Relaxed structures: I4/mmm In(101) on Fm-3m PrH2(111)

4 cells of In(101) on 3 of PrH2(111), with [1-1-1] along [1-21]; the film is strained by +2.6% and +2.0% in the plane and −3.8% along its normal. The learned potential PET-MAD placed the film on the substrate, for up to three pairs of terminations. DFT then relaxed up to 6 Å on each side of the interface, with the rest of the substrate held and the rest of the film rigid, and the same atoms of each slab alone.

The interface (H24In20Pr12), relaxed in r2SCAN+rVV10:
56
Lattice="0 6.787 0 -5.8777 -3.3935 0 0 0 38.4" pbc="T T F"
H -1.964 -1.132 7.29
H -3.923 2.262 7.29
H -0.004 2.262 7.29
Pr -3.921 -0.003 8.233
Pr -1.962 3.391 8.233
Pr -0.003 6.784 8.233
H -3.927 -2.266 9.007
H -1.968 1.128 9.007
H -0.009 4.521 9.007
H -3.919 0.001 10.574
H -0.001 0.001 10.574
H -1.96 3.395 10.574
Pr -1.959 1.13 11.455
Pr -3.918 4.524 11.455
Pr 0 4.524 11.455
H -1.959 -1.131 12.312
H -3.918 2.262 12.312
H 0 2.262 12.312
H -1.958 1.129 13.875
H -3.918 4.521 13.88
H 0 4.52 13.873
Pr -3.92 2.244 14.659
Pr -0.012 2.267 14.66
Pr -1.947 5.66 14.658
H -3.917 -0.003 15.532
H -1.955 3.388 15.529
H -0.001 6.78 15.532
H -3.922 2.17 17.09
H -0.073 2.297 17.089
H -1.889 5.69 17.087
H -3.918 4.515 17.242
Pr -3.916 -0.056 17.943
Pr -5.843 3.406 17.941
Pr -1.998 3.406 17.94
H -5.876 1.123 18.178
H -1.962 1.122 18.173
In -3.957 4.487 20.641
In -3.969 1.464 20.811
In -0.682 2.639 20.814
In -1.316 5.939 20.78
In -3.06 -0.58 23.267
In -0.01 0.981 23.258
In -2.84 2.851 23.259
In -0.002 4.5 23.298
In -4.934 -0.606 25.82
In -1.995 1.09 25.82
In -4.934 2.787 25.82
In -1.995 4.484 25.82
In -3.962 1.095 28.355
In -1.023 2.792 28.355
In -3.962 4.489 28.355
In -1.023 6.186 28.355
In -2.987 -0.586 30.995
In -0.049 1.111 30.995
In -2.987 2.808 30.995
In -0.049 4.505 30.995

The strained slab of I4/mmm In(101) alone (In20), relaxed in r2SCAN+rVV10:
20
Lattice="0 6.787 0 -5.8777 -3.3935 0 0 0 24" pbc="T T F"
In -3.907 1.111 6.84
In -0.97 2.807 6.839
In -3.912 4.504 6.84
In -0.972 6.198 6.84
In -2.947 -0.599 9.442
In -0.01 1.099 9.442
In -2.944 2.799 9.442
In -0.002 4.495 9.442
In -4.91 -0.594 11.994
In -1.971 1.103 11.994
In -4.91 2.799 11.994
In -1.971 4.496 11.994
In -3.938 1.108 14.529
In -0.999 2.804 14.529
In -3.938 4.501 14.529
In -0.999 6.198 14.529
In -2.963 -0.573 17.168
In -0.025 1.123 17.168
In -2.963 2.82 17.168
In -0.025 4.517 17.168
